Relaxed crystal structures

BaGe(AsO4)2 (C2/m), relaxed in r2SCAN:
{"group": "C2/m", "cell": {"a": 8.107, "b": 5.324, "c": 7.814, "beta": 94.98}, "sites": [["Ba", "2a", 0, 0, 0], ["Ge", "2c", 0, 0, 0.5], ["As", "4i", 0.3712, 0, 0.6936], ["O", "4i", 0.2284, 0, 0.5246], ["O", "4i", 0.3149, 0, 0.8929], ["O", "8j", 0.0047, 0.2426, 0.3223]]}

GeSi2O6 (C2/c), relaxed in r2SCAN:
{"group": "C2/c", "cell": {"a": 10.458, "b": 10.718, "c": 5.202, "beta": 120.38}, "sites": [["Ge", "4e", 0, 0.2088, 0.25], ["Si", "8f", 0.2117, 0.4201, 0.2928], ["O", "8f", 0.1145, 0.1161, 0.5543], ["O", "8f", 0.1092, 0.297, 0.1539], ["O", "8f", 0.1745, 0.4807, 0.5319]]}
